Relaxed structures from a DFT study of interstitial Cr at the extrinsic stacking fault on (111) in Ge (Fd-3m)

They can include metastable forms, forms that only their symmetry keeps from distorting, and reference structures, such as a clean host or a free molecule. Many lattices were held, and may come from another functional. Learned potentials proposed many of the starting structures, and made any amorphous part.

A periodic cell with the fault and a point defect at one site (1 Cr and 168 Ge atoms, charge +1, net moment 5 μB), relaxed in r2SCAN:
169
Lattice="12.0491 -6.9566 0 0 13.9131 0 0 0 22.9983" pbc="T T T"
Ge 6.026 -3.478 2.436
Ge 10.042 -3.477 2.436
Ge 0.002 0 2.436
Ge 4.017 -0.005 2.432
Ge 8.033 0 2.436
Ge 12.046 0.003 2.432
Ge 2.008 3.478 2.434
Ge 6.026 3.478 2.434
Ge 10.042 3.479 2.436
Ge 4.017 6.958 2.435
Ge 8.038 6.959 2.432
Ge 2.008 10.435 2.436
Ge 0 2.319 3.249
Ge 4.018 2.315 3.241
Ge 8.035 2.319 3.249
Ge 2.006 5.8 3.241
Ge 6.03 5.8 3.241
Ge 4.018 9.277 3.249
Ge 8.035 -4.636 3.251
Ge 2.009 -1.159 3.251
Ge 6.026 -1.16 3.251
Ge 10.042 -1.159 3.251
Ge 10.043 5.798 3.251
Ge 0.001 9.277 3.251
Ge 8.035 -4.636 5.708
Ge 12.046 -4.639 5.706
Ge 6.024 -1.162 5.708
Ge 10.037 -1.158 5.708
Ge 4.016 2.295 5.699
Ge 8.035 2.317 5.706
Ge 12.046 2.321 5.708
Ge 1.987 5.809 5.698
Ge 6.045 5.809 5.699
Ge 10.043 5.798 5.708
Ge 4.016 9.278 5.706
Ge 2.007 12.751 5.708
Ge 4.016 4.638 6.437
Ge 10.041 -5.797 6.53
Ge 4.017 -2.317 6.53
Ge 8.033 -2.318 6.531
Ge 12.043 -2.322 6.529
Ge 2.002 1.156 6.529
Ge 6.031 1.156 6.529
Ge 10.042 1.159 6.53
Ge 8.039 4.634 6.529
Ge 2.008 8.124 6.529
Ge 6.025 8.124 6.529
Ge 0 11.595 6.531
Ge 4.015 4.638 8.905
Ge 4.015 -2.315 9.009
Ge 8.031 -2.318 9.01
Ge 12.034 -2.327 9.009
Ge 1.992 1.153 9.009
Ge 6.039 1.153 9.009
Ge 10.043 1.159 9.009
Ge 8.045 4.629 9.009
Ge 12.048 4.639 9.01
Ge 2.008 8.134 9.009
Ge 6.022 8.133 9.008
Ge 10.038 8.115 9.009
Ge 8.035 -4.635 9.835
Ge 12.041 -4.641 9.836
Ge 6.023 -1.164 9.835
Ge 10.034 -1.157 9.835
Ge 4.014 2.289 9.82
Ge 8.037 2.315 9.836
Ge 12.043 2.322 9.835
Ge 1.979 5.813 9.82
Ge 6.049 5.813 9.82
Ge 10.043 5.8 9.835
Ge 4.015 9.282 9.836
Ge 2.006 12.749 9.835
Cr 4.016 4.64 11.496
Ge 8.037 -4.615 12.288
Ge 12.036 -4.644 12.286
Ge 6.04 -1.172 12.288
Ge 10.019 -1.165 12.288
Ge 4.016 2.206 12.331
Ge 8.046 2.313 12.286
Ge 12.044 2.341 12.288
Ge 10.061 5.792 12.287
Ge 1.908 5.856 12.331
Ge 6.123 5.856 12.331
Ge 4.016 9.292 12.286
Ge 1.991 12.74 12.288
Ge 10.043 -3.473 13.127
Ge 0.004 0.001 13.127
Ge 8.026 0.001 13.127
Ge 1.982 3.465 13.14
Ge 6.049 3.464 13.14
Ge 10.037 3.484 13.127
Ge 4.014 6.987 13.139
Ge 2.005 10.431 13.127
Ge 6.027 10.431 13.127
Ge 4.014 -0.091 13.157
Ge 11.968 0.047 13.157
Ge 8.111 7.003 13.157
Ge 6.025 -3.479 15.606
Ge 10.041 -3.476 15.606
Ge 0.001 0.001 15.606
Ge 4.016 -0.007 15.632
Ge 8.03 0.001 15.606
Ge 12.042 0.005 15.632
Ge 2.007 3.479 15.617
Ge 6.024 3.479 15.617
Ge 10.039 3.481 15.606
Ge 4.016 6.958 15.617
Ge 8.039 6.961 15.632
Ge 2.007 10.434 15.606
Ge 8.034 -4.629 16.435
Ge 12.047 -4.638 16.429
Ge 6.031 -1.163 16.435
Ge 10.034 -1.16 16.435
Ge 4.016 2.32 16.431
Ge 8.036 2.319 16.429
Ge 2.008 5.799 16.431
Ge 6.025 5.799 16.431
Ge 10.048 5.796 16.435
Ge -0.001 9.284 16.435
Ge 4.016 9.28 16.429
Ge 2.003 12.75 16.435
Ge 8.034 -4.635 18.891
Ge 6.027 -1.161 18.892
Ge 10.039 -1.159 18.891
Ge 0.001 2.319 18.886
Ge 4.017 2.318 18.89
Ge 8.033 2.32 18.887
Ge 2.007 5.799 18.89
Ge 6.026 5.799 18.89
Ge 10.044 5.797 18.891
Ge -0.001 9.278 18.891
Ge 4.017 9.276 18.886
Ge 2.007 12.752 18.891
Ge 10.043 -5.796 19.703
Ge 4.017 -2.319 19.703
Ge 8.034 -2.318 19.709
Ge 2.008 1.16 19.702
Ge 6.027 1.159 19.703
Ge 10.041 1.161 19.703
Ge 0 4.638 19.702
Ge 4.017 4.639 19.701
Ge 8.035 4.638 19.703
Ge 2.009 8.119 19.703
Ge 6.026 8.118 19.703
Ge 0.001 11.595 19.709
Ge 10.043 -5.796 22.16
Ge 4.018 -2.32 22.16
Ge 8.034 -2.318 22.165
Ge 2.009 1.16 22.16
Ge 6.026 1.159 22.16
Ge 10.041 1.161 22.16
Ge 0.001 4.638 22.16
Ge 4.017 4.638 22.16
Ge 8.034 4.638 22.16
Ge 2.009 8.117 22.16
Ge 6.026 8.117 22.16
Ge 0.001 11.595 22.165
Ge 6.026 -3.478 22.977
Ge 10.043 -3.478 22.977
Ge 0.002 0.001 22.977
Ge 4.018 -0.001 22.973
Ge 8.034 0.001 22.977
Ge 2.01 3.479 22.975
Ge 6.026 3.479 22.975
Ge 10.042 3.479 22.977
Ge 0 6.958 22.973
Ge 4.018 6.958 22.975
Ge 8.036 6.958 22.973
Ge 2.01 10.435 22.977

A periodic cell with the fault and a point defect at one site (1 Cr and 168 Ge atoms, charge +1, net moment 5 μB), relaxed in r2SCAN:
169
Lattice="12.0491 -6.9566 0 0 13.9131 0 0 0 22.9983" pbc="T T T"
Ge 10.037 -3.486 2.432
Ge 4.019 -0.009 2.433
Ge 8.028 -0.004 2.432
Ge 12.048 -0.003 2.433
Ge 2.008 3.472 2.428
Ge 6.028 3.472 2.433
Ge 10.041 3.471 2.435
Ge 12.047 6.947 2.433
Ge 4.018 6.955 2.432
Ge 8.039 6.953 2.432
Ge 2.008 10.424 2.433
Ge 6.025 10.429 2.435
Ge 10.039 -1.164 3.24
Ge 0.002 2.313 3.238
Ge 4.016 2.314 3.238
Ge 2.009 5.791 3.238
Ge 6.028 5.794 3.24
Ge 2.009 12.745 3.241
Ge 6.026 -1.167 3.254
Ge 8.034 2.313 3.253
Ge 10.042 5.789 3.253
Ge 0 9.271 3.254
Ge 4.018 9.271 3.254
Ge 8.032 9.269 3.253
Ge 12.03 -4.652 5.699
Ge 6.02 -1.165 5.711
Ge 9.991 -1.138 5.697
Ge 4.032 2.304 5.699
Ge 8.03 2.313 5.71
Ge 12.048 2.311 5.711
Ge 2.006 5.812 5.699
Ge 6.072 5.818 5.697
Ge 10.042 5.791 5.711
Ge 4.016 9.267 5.711
Ge 8.034 9.27 5.71
Ge 2.007 12.693 5.698
Ge 8.018 -2.33 6.545
Ge 12 -2.295 6.505
Ge 2.008 1.099 6.504
Ge 6.032 1.149 6.546
Ge 10.039 1.167 6.545
Ge 8.045 4.625 6.544
Ge 12.038 4.624 6.546
Ge 4.064 4.661 6.505
Ge 2.008 8.121 6.546
Ge 6.026 8.124 6.545
Ge 10.032 8.105 6.546
Ge 4.026 11.581 6.545
Cr 2.006 3.478 7.766
Ge 8.017 -2.33 9.023
Ge 6.031 1.149 9.022
Ge 10.038 1.167 9.023
Ge 8.044 4.626 9.023
Ge 12.038 4.625 9.024
Ge 2.007 8.122 9.022
Ge 6.025 8.124 9.023
Ge 10.031 8.105 9.023
Ge 4.025 11.582 9.023
Ge 12 -2.295 9.06
Ge 2.007 1.105 9.058
Ge 4.06 4.661 9.059
Ge 12.031 -4.651 9.865
Ge 6.02 -1.164 9.857
Ge 9.991 -1.139 9.869
Ge 4.031 2.305 9.866
Ge 8.029 2.313 9.857
Ge 12.046 2.311 9.857
Ge 2.005 5.812 9.866
Ge 6.069 5.817 9.868
Ge 10.04 5.792 9.857
Ge 4.015 9.269 9.856
Ge 8.032 9.27 9.856
Ge 2.006 12.699 9.868
Ge 6.024 -1.166 12.31
Ge 10.038 -1.165 12.322
Ge 0 2.314 12.322
Ge 4.015 2.314 12.323
Ge 8.034 2.313 12.309
Ge 2.008 5.791 12.322
Ge 6.026 5.792 12.321
Ge 10.041 5.79 12.309
Ge 0 9.271 12.309
Ge 4.017 9.271 12.309
Ge 8.031 9.269 12.309
Ge 2.008 12.747 12.321
Ge 10.036 -3.486 13.132
Ge 4.018 -0.008 13.133
Ge 8.027 -0.004 13.133
Ge 12.047 -0.003 13.132
Ge 2.007 3.472 13.136
Ge 6.027 3.471 13.132
Ge 10.04 3.472 13.13
Ge 12.045 6.948 13.133
Ge 4.017 6.954 13.132
Ge 8.036 6.952 13.132
Ge 2.008 10.425 13.133
Ge 6.024 10.429 13.13
Ge 10.04 -3.485 15.612
Ge 4.016 -0.007 15.612
Ge 8.032 -0.006 15.612
Ge 2.008 3.472 15.614
Ge 6.026 3.473 15.611
Ge 10.041 3.472 15.609
Ge -0.001 6.951 15.611
Ge 4.017 6.951 15.612
Ge 8.034 6.951 15.611
Ge 2.008 10.428 15.612
Ge 6.025 10.429 15.609
Ge 0 13.906 15.612
Ge 6.025 -1.166 16.429
Ge 10.041 -1.165 16.429
Ge 0 2.312 16.429
Ge 4.018 2.313 16.429
Ge 8.034 2.313 16.429
Ge 2.009 5.793 16.429
Ge 6.026 5.792 16.429
Ge 10.042 5.79 16.429
Ge 0 9.27 16.429
Ge 4.018 9.27 16.43
Ge 8.033 9.269 16.429
Ge 2.009 12.747 16.43
Ge 6.025 -1.165 18.886
Ge 10.041 -1.165 18.886
Ge 0.001 2.312 18.886
Ge 4.017 2.314 18.886
Ge 8.033 2.314 18.886
Ge 2.008 5.792 18.886
Ge 6.026 5.792 18.886
Ge 10.042 5.791 18.886
Ge 0 9.27 18.886
Ge 4.017 9.27 18.887
Ge 8.034 9.27 18.886
Ge 2.009 12.747 18.887
Ge 8.034 -2.324 19.7
Ge 2.01 1.153 19.7
Ge 6.025 1.154 19.7
Ge 10.041 1.154 19.7
Ge 0.001 4.632 19.699
Ge 4.018 4.633 19.699
Ge 8.034 4.632 19.7
Ge 2.009 8.111 19.7
Ge 6.026 8.111 19.7
Ge 10.042 8.11 19.699
Ge 0.001 11.588 19.701
Ge 4.018 11.589 19.702
Ge 8.033 -2.324 22.158
Ge 2.009 1.152 22.158
Ge 6.024 1.154 22.157
Ge 10.04 1.154 22.157
Ge 0 4.632 22.157
Ge 4.018 4.633 22.157
Ge 8.034 4.632 22.158
Ge 2.008 8.11 22.157
Ge 6.027 8.111 22.158
Ge 10.043 8.11 22.157
Ge 0 11.587 22.159
Ge 4.017 11.587 22.159
Ge 10.041 -3.484 22.972
Ge 4.018 -0.007 22.973
Ge 8.032 -0.005 22.972
Ge 2.01 3.473 22.969
Ge 6.026 3.474 22.973
Ge 10.042 3.472 22.975
Ge 0 6.952 22.973
Ge 4.019 6.953 22.972
Ge 8.035 6.952 22.972
Ge 2.009 10.428 22.974
Ge 6.026 10.429 22.976
Ge 0.001 13.906 22.973

A periodic cell with the fault and a point defect at one site (1 Cr and 168 Ge atoms, charge +1, net moment 5 μB), relaxed in r2SCAN:
169
Lattice="12.0491 -6.9566 0 0 13.9131 0 0 0 22.9983" pbc="T T T"
Ge 10.038 -3.477 2.433
Ge 4.016 -0.055 2.378
Ge 8.037 -0.002 2.429
Ge 12.047 0.001 2.433
Ge 1.961 3.505 2.377
Ge 6.071 3.505 2.378
Ge 10.044 3.479 2.433
Ge 4.017 6.961 2.429
Ge 8.036 6.958 2.433
Ge 12.046 6.954 2.429
Ge 2.008 10.431 2.433
Ge 6.025 10.432 2.434
Ge 4.016 2.319 2.976
Ge 12.044 -4.643 3.248
Ge 6.032 -1.161 3.249
Ge 8.039 2.314 3.248
Ge 2.01 5.804 3.248
Ge 6.024 5.805 3.248
Ge 2.002 12.751 3.248
Ge 8.033 -4.638 3.253
Ge 10.043 -1.16 3.254
Ge 10.041 5.796 3.253
Ge 0 9.275 3.253
Ge 4.017 9.277 3.254
Ge 4.016 2.317 5.364
Ge 8.032 -4.638 5.711
Ge 12.036 -4.627 5.71
Ge 6.02 -1.176 5.71
Ge 10.035 -1.157 5.711
Ge 8.044 2.33 5.71
Ge 1.991 5.802 5.709
Ge 6.041 5.802 5.709
Ge 10.045 5.799 5.71
Ge -0.001 9.275 5.711
Ge 4.016 9.268 5.71
Ge 2.012 12.736 5.71
Ge 8.034 -2.321 6.539
Ge 12.042 -2.315 6.539
Ge 2.006 1.158 6.47
Ge 6.023 1.16 6.473
Ge 10.043 1.158 6.539
Ge 4.017 4.64 6.47
Ge 8.04 4.641 6.539
Ge 12.047 4.636 6.539
Ge 2.007 8.118 6.539
Ge 6.025 8.118 6.539
Ge 10.038 8.115 6.539
Ge 4.017 11.585 6.539
Cr 4.003 2.327 7.776
Ge 8.034 -2.321 9.018
Ge 12.041 -2.315 9.016
Ge 10.043 1.158 9.017
Ge 8.041 4.641 9.016
Ge 12.047 4.635 9.017
Ge 2.007 8.118 9.017
Ge 6.025 8.118 9.017
Ge 10.038 8.114 9.017
Ge 4.017 11.584 9.016
Ge 2.006 1.157 9.085
Ge 6.023 1.16 9.082
Ge 4.016 4.641 9.084
Ge 12.035 -4.627 9.845
Ge 6.019 -1.176 9.845
Ge 10.035 -1.158 9.846
Ge 8.043 2.329 9.845
Ge 12.048 2.318 9.843
Ge 1.99 5.801 9.846
Ge 6.041 5.801 9.845
Ge 10.045 5.799 9.846
Ge 4.015 9.268 9.845
Ge 8.032 9.275 9.843
Ge 2.011 12.735 9.845
Ge 4.015 2.317 10.188
Ge 8.033 -4.638 12.296
Ge 12.044 -4.642 12.303
Ge 6.031 -1.162 12.302
Ge 10.043 -1.16 12.299
Ge 8.038 2.314 12.302
Ge 2.01 5.804 12.303
Ge 6.024 5.804 12.303
Ge 10.04 5.796 12.299
Ge 0.001 9.275 12.296
Ge 4.017 9.277 12.298
Ge 2.002 12.75 12.302
Ge 4.016 2.319 12.57
Ge 10.036 -3.478 13.122
Ge 8.035 -0.002 13.124
Ge 12.046 0.002 13.122
Ge 10.044 3.478 13.121
Ge 4.016 6.959 13.124
Ge 8.035 6.959 13.122
Ge 12.046 6.954 13.124
Ge 2.007 10.43 13.122
Ge 6.026 10.431 13.121
Ge 4.016 -0.054 13.176
Ge 1.961 3.504 13.176
Ge 6.07 3.504 13.177
Ge 10.038 -3.477 15.601
Ge 0.003 0.001 15.602
Ge 4.016 -0.02 15.645
Ge 8.03 0.001 15.602
Ge 12.046 0.001 15.602
Ge 1.991 3.487 15.646
Ge 6.041 3.487 15.646
Ge 10.044 3.479 15.601
Ge 4.016 6.953 15.602
Ge 8.036 6.958 15.601
Ge 2.008 10.431 15.601
Ge 6.025 10.431 15.601
Ge 8.034 -4.638 16.422
Ge 12.037 -4.642 16.436
Ge 6.035 -1.169 16.436
Ge 10.038 -1.158 16.418
Ge 4.017 2.319 16.428
Ge 8.046 2.315 16.436
Ge 2.006 5.81 16.436
Ge 6.029 5.81 16.435
Ge 10.045 5.799 16.418
Ge 0.001 9.275 16.422
Ge 4.017 9.271 16.417
Ge 1.999 12.744 16.436
Ge 8.033 -4.638 18.88
Ge 12.042 -4.64 18.888
Ge 6.03 -1.165 18.888
Ge 10.035 -1.156 18.873
Ge 4.017 2.319 18.884
Ge 8.04 2.317 18.888
Ge 2.006 5.804 18.887
Ge 6.027 5.804 18.887
Ge 10.047 5.8 18.873
Ge 0 9.275 18.88
Ge 4.017 9.268 18.873
Ge 2.003 12.748 18.887
Ge 8.037 -2.322 19.701
Ge 12.042 -2.314 19.682
Ge 2.006 1.157 19.691
Ge 6.029 1.157 19.691
Ge 10.046 1.158 19.701
Ge 4.017 4.642 19.691
Ge 8.042 4.642 19.682
Ge 12.046 4.635 19.7
Ge 2.009 8.121 19.7
Ge 6.026 8.12 19.701
Ge 10.037 8.114 19.701
Ge 4.017 11.585 19.682
Ge 12.033 -2.309 22.133
Ge 2.004 1.156 22.146
Ge 6.03 1.156 22.146
Ge 4.017 4.643 22.146
Ge 8.05 4.647 22.133
Ge 4.017 11.575 22.133
Ge 10.039 -5.797 22.157
Ge 8.034 -2.321 22.157
Ge 10.043 1.16 22.157
Ge 2.007 8.118 22.157
Ge 6.027 8.117 22.157
Ge 0 11.591 22.157
Ge 4.017 -0.021 22.928
Ge 1.991 3.489 22.928
Ge 6.043 3.489 22.928
Ge 6.026 -3.478 22.973
Ge 10.041 -3.478 22.973
Ge 8.036 -0.001 22.97
Ge 10.042 3.478 22.973
Ge 0.001 6.957 22.973
Ge 4.017 6.959 22.969
Ge 8.034 6.957 22.973
Ge 12.048 6.955 22.969
Ge 2.009 10.435 22.973

A periodic cell with the fault and a point defect at one site (1 Cr and 168 Ge atoms, charge +1, net moment 5 μB), relaxed in r2SCAN:
169
Lattice="12.0491 -6.9566 0 0 13.9131 0 0 0 22.9983" pbc="T T T"
Ge 12.024 -6.941 0.002
Ge 6.104 -3.522 0.015
Ge 4.039 0.014 0.001
Ge 9.962 3.434 0.015
Ge 2.009 3.571 0.015
Ge 2.008 10.408 0.001
Ge 10.04 -3.476 2.444
Ge 8.033 0 2.445
Ge 12.047 0 2.445
Ge 6.024 3.48 2.445
Ge 4.017 6.957 2.444
Ge 8.03 6.957 2.444
Ge 6.028 -3.48 2.47
Ge 0.001 0 2.459
Ge 4.014 0 2.459
Ge 2.007 3.485 2.469
Ge 10.035 3.476 2.47
Ge 2.007 10.437 2.459
Ge 8.04 -4.641 3.27
Ge 12.045 -4.635 3.267
Ge 2.008 -1.158 3.271
Ge 6.028 -1.156 3.268
Ge 10.041 -1.158 3.264
Ge 4.02 2.322 3.268
Ge 8.024 2.315 3.271
Ge 2.008 5.807 3.271
Ge 6.024 5.798 3.263
Ge 10.036 5.801 3.267
Ge -0.001 9.272 3.268
Ge 4.016 9.272 3.268
Ge 8.033 -4.638 5.726
Ge 12.047 -4.635 5.724
Ge 2.006 -1.159 5.727
Ge 6.023 -1.159 5.725
Ge 10.039 -1.158 5.721
Ge 4.015 2.32 5.725
Ge 8.028 2.318 5.727
Ge 12.046 2.32 5.725
Ge 2.007 5.801 5.726
Ge 6.022 5.798 5.72
Ge 10.038 5.798 5.724
Ge 4.015 9.275 5.725
Ge 10.041 -5.796 6.544
Ge 4.016 -2.318 6.543
Ge 8.033 -2.318 6.541
Ge 12.048 -2.315 6.541
Ge 2.007 1.162 6.542
Ge 6.022 1.16 6.545
Ge 10.039 1.16 6.542
Ge 4.015 4.64 6.541
Ge 8.03 4.638 6.541
Ge 12.047 4.639 6.542
Ge 2.007 8.119 6.545
Ge 6.025 8.116 6.541
Ge 10.039 -5.795 9.022
Ge 4.015 -2.318 9.021
Ge 8.032 -2.318 9.02
Ge 12.047 -2.315 9.019
Ge 2.006 1.162 9.021
Ge 6.022 1.161 9.023
Ge 10.038 1.161 9.02
Ge 4.014 4.641 9.02
Ge 8.029 4.639 9.02
Ge 12.047 4.64 9.021
Ge 2.006 8.119 9.023
Ge 6.023 8.117 9.019
Ge 8.03 -4.637 9.838
Ge 12.046 -4.634 9.836
Ge 2.006 -1.158 9.838
Ge 6.023 -1.159 9.837
Ge 10.038 -1.158 9.839
Ge 4.013 2.322 9.837
Ge 8.03 2.32 9.839
Ge 12.044 2.32 9.837
Ge 2.005 5.799 9.838
Ge 6.021 5.798 9.839
Ge 10.036 5.798 9.836
Ge 4.015 9.276 9.837
Ge 8.032 -4.635 12.291
Ge 12.047 -4.631 12.288
Ge 2.007 -1.156 12.291
Ge 6.027 -1.159 12.289
Ge 10.04 -1.156 12.291
Ge 4.016 2.326 12.288
Ge 8.032 2.321 12.292
Ge 12.045 2.319 12.289
Ge 2.007 5.8 12.291
Ge 6.023 5.799 12.291
Ge 10.036 5.798 12.288
Ge 4.018 9.275 12.289
Ge 12.043 -6.951 13.098
Ge 6.023 -3.477 13.11
Ge 10.038 -3.475 13.109
Ge 4.019 0.005 13.099
Ge 8.032 0.002 13.11
Ge 12.047 0.002 13.11
Ge 2.006 3.481 13.109
Ge 6.023 3.481 13.11
Ge 10.039 3.481 13.11
Ge 4.015 6.957 13.109
Ge 8.03 6.959 13.109
Ge 2.007 10.432 13.099
Ge 12.026 -6.942 15.576
Ge 6.025 -3.478 15.588
Ge 10.038 -3.474 15.588
Ge 4.036 0.014 15.577
Ge 8.034 0.002 15.588
Ge 12.047 -0.001 15.589
Ge 2.007 3.482 15.588
Ge 6.026 3.482 15.589
Ge 10.037 3.479 15.588
Ge 4.016 6.955 15.588
Ge 8.029 6.959 15.588
Ge 2.007 10.412 15.577
Ge 2.007 -1.157 16.315
Ge 8.034 -4.636 16.41
Ge 6.03 -1.16 16.409
Ge 10.04 -1.158 16.412
Ge -0.001 2.328 16.409
Ge 4.016 2.327 16.41
Ge 8.031 2.32 16.411
Ge 12.043 2.317 16.41
Ge 2.008 5.8 16.41
Ge 6.024 5.799 16.411
Ge 10.034 5.797 16.409
Ge 4.021 9.273 16.409
Ge 2.007 -1.159 18.755
Ge 8.029 -4.635 18.867
Ge 12.033 -4.63 18.867
Ge 10.041 -1.159 18.869
Ge 6.037 -1.149 18.867
Ge 4.031 2.326 18.867
Ge 8.035 2.321 18.868
Ge 2.008 5.795 18.868
Ge 6.024 5.798 18.868
Ge 10.027 5.808 18.867
Ge 0.001 9.259 18.867
Ge 4.014 9.26 18.867
Ge 10.035 -5.792 19.69
Ge 4.041 -2.332 19.674
Ge 8.037 -2.319 19.69
Ge 2.008 1.189 19.675
Ge 6.03 1.164 19.691
Ge 10.037 1.158 19.69
Ge 0 4.643 19.69
Ge 4.017 4.643 19.69
Ge 8.029 4.637 19.69
Ge 12.024 4.624 19.675
Ge 2.008 8.11 19.691
Ge 6.029 8.115 19.689
Cr 2.008 -1.158 21.332
Ge 10.028 -5.79 22.146
Ge 8.053 -2.312 22.147
Ge 12.033 -2.303 22.147
Ge 10.035 1.139 22.148
Ge 6.034 1.166 22.147
Ge 8.011 4.644 22.147
Ge 4.032 4.654 22.147
Ge 2.007 8.104 22.147
Ge 6.029 8.096 22.147
Ge 4.111 -2.374 22.195
Ge 2.007 1.271 22.195
Ge 11.953 4.584 22.195
Ge 10.047 -3.478 22.985
Ge 8.028 -0.003 22.985
Ge 12.047 0.007 22.986
Ge 6.019 3.477 22.986
Ge 4.018 6.964 22.985
Ge 8.036 6.953 22.985

A periodic cell with the fault and a point defect at one site (1 Cr and 168 Ge atoms, charge +1, net moment 5 μB), relaxed in r2SCAN:
169
Lattice="12.0491 -6.9566 0 0 13.9131 0 0 0 22.9983" pbc="T T T"
Cr 4.013 2.323 0.796
Ge 10.035 -3.475 2.444
Ge 8.038 -0.002 2.442
Ge 12.044 0.004 2.444
Ge 10.043 3.481 2.444
Ge 4.015 6.965 2.443
Ge 8.035 6.96 2.444
Ge 12.042 6.954 2.443
Ge 2.007 10.432 2.444
Ge 6.024 10.432 2.444
Ge 4.015 -0.027 2.458
Ge 1.981 3.494 2.458
Ge 6.048 3.494 2.458
Ge 8.032 -4.636 3.265
Ge 12.035 -4.646 3.267
Ge 6.039 -1.164 3.266
Ge 10.043 -1.16 3.266
Ge 8.045 2.311 3.266
Ge 2.009 5.815 3.266
Ge 6.022 5.815 3.266
Ge 10.037 5.797 3.266
Ge -0.001 9.277 3.265
Ge 4.016 9.281 3.266
Ge 1.992 12.749 3.267
Ge 4.015 2.32 3.377
Ge 8.032 -4.638 5.723
Ge 12.042 -4.635 5.725
Ge 6.025 -1.165 5.724
Ge 10.039 -1.159 5.723
Ge 8.038 2.321 5.724
Ge 2.002 5.801 5.724
Ge 6.029 5.801 5.724
Ge 10.041 5.797 5.724
Ge -0.001 9.276 5.723
Ge 4.016 9.275 5.723
Ge 2.007 12.747 5.725
Ge 4.016 2.319 5.817
Ge 8.035 -2.321 6.546
Ge 12.047 -2.317 6.546
Ge 10.044 1.159 6.546
Ge 8.035 4.639 6.546
Ge 12.047 4.636 6.546
Ge 2.007 8.12 6.546
Ge 6.025 8.12 6.546
Ge 10.038 8.115 6.546
Ge 4.017 11.593 6.546
Ge 1.988 1.148 6.557
Ge 6.046 1.148 6.557
Ge 4.016 4.663 6.557
Ge 4.017 -2.32 9.024
Ge 8.034 -2.321 9.025
Ge 2.004 1.156 9.035
Ge 6.03 1.156 9.035
Ge 10.043 1.158 9.025
Ge 0 4.637 9.024
Ge 4.017 4.642 9.035
Ge 8.034 4.637 9.025
Ge 2.008 8.116 9.025
Ge 6.025 8.116 9.025
Ge 10.04 8.115 9.025
Ge 0 11.593 9.025
Ge 12.045 -4.638 9.845
Ge 6.025 -1.165 9.845
Ge 10.04 -1.161 9.843
Ge 4.016 2.318 9.842
Ge 8.036 2.319 9.845
Ge 2.005 5.798 9.845
Ge 6.027 5.798 9.845
Ge 10.041 5.796 9.843
Ge 0 9.274 9.843
Ge 4.016 9.274 9.843
Ge 8.032 9.274 9.843
Ge 2.008 12.749 9.845
Ge 8.034 -4.638 12.295
Ge 2.01 -1.162 12.297
Ge 6.026 -1.162 12.297
Ge 10.042 -1.16 12.295
Ge 0 2.319 12.297
Ge 4.018 2.318 12.296
Ge 8.036 2.32 12.297
Ge 2.008 5.798 12.297
Ge 6.028 5.798 12.297
Ge 10.043 5.797 12.296
Ge 0.002 9.275 12.295
Ge 4.018 9.275 12.295
Ge 10.04 -3.478 13.114
Ge 0.002 -0.001 13.112
Ge 4.017 -0.002 13.113
Ge 8.033 0 13.111
Ge 2.008 3.478 13.113
Ge 6.026 3.478 13.112
Ge 10.043 3.478 13.114
Ge -0.001 6.957 13.114
Ge 4.017 6.955 13.111
Ge 8.035 6.957 13.114
Ge 2.009 10.432 13.114
Ge 6.026 10.433 13.114
Ge 10.039 -3.478 15.592
Ge 0.002 0 15.589
Ge 4.016 -0.001 15.592
Ge 8.031 0.001 15.589
Ge 12.048 0.001 15.592
Ge 2.007 3.479 15.591
Ge 6.026 3.479 15.591
Ge 10.043 3.479 15.593
Ge 4.016 6.954 15.589
Ge 8.034 6.957 15.593
Ge 2.008 10.433 15.593
Ge 6.025 10.433 15.592
Ge 8.034 -4.638 16.413
Ge 2.009 -1.16 16.409
Ge 6.026 -1.16 16.409
Ge 10.039 -1.158 16.407
Ge 0 2.319 16.409
Ge 4.017 2.319 16.406
Ge 8.034 2.319 16.409
Ge 2.008 5.798 16.408
Ge 6.026 5.798 16.409
Ge 10.044 5.799 16.408
Ge 0.001 9.276 16.413
Ge 4.017 9.272 16.407
Ge 8.032 -4.637 18.87
Ge 12.044 -4.639 18.866
Ge 6.028 -1.161 18.866
Ge 10.031 -1.153 18.862
Ge 4.015 2.32 18.862
Ge 8.035 2.317 18.866
Ge 2.007 5.803 18.866
Ge 6.023 5.802 18.866
Ge 10.048 5.802 18.863
Ge -0.001 9.276 18.87
Ge 4.016 9.267 18.863
Ge 2.003 12.752 18.866
Ge 10.039 -5.795 19.689
Ge 8.032 -2.319 19.689
Ge 12.043 -2.314 19.663
Ge 2.009 1.162 19.674
Ge 6.022 1.162 19.674
Ge 10.042 1.162 19.689
Ge 4.016 4.637 19.674
Ge 8.037 4.642 19.664
Ge 2.006 8.118 19.689
Ge 6.026 8.118 19.689
Ge 0 11.594 19.689
Ge 4.016 11.59 19.663
Ge 10.043 -5.791 22.147
Ge 8.025 -2.316 22.147
Ge 11.967 -2.271 22.117
Ge 1.983 1.148 22.132
Ge 6.046 1.147 22.132
Ge 10.035 1.166 22.147
Ge 4.014 4.667 22.132
Ge 8.11 4.685 22.118
Ge 2.005 8.112 22.147
Ge 6.025 8.112 22.147
Ge 4.015 11.505 22.118
Ge 0.004 11.597 22.147
Ge 4.016 -0.109 22.937
Ge 1.91 3.536 22.937
Ge 6.119 3.535 22.936
Ge 10.018 -3.483 22.984
Ge 8.043 -0.004 22.985
Ge 12.043 0.023 22.985
Ge 10.061 3.474 22.985
Ge 4.016 6.971 22.986
Ge 8.037 6.979 22.985
Ge 12.037 6.952 22.986
Ge 1.992 10.421 22.985
Ge 6.039 10.422 22.985
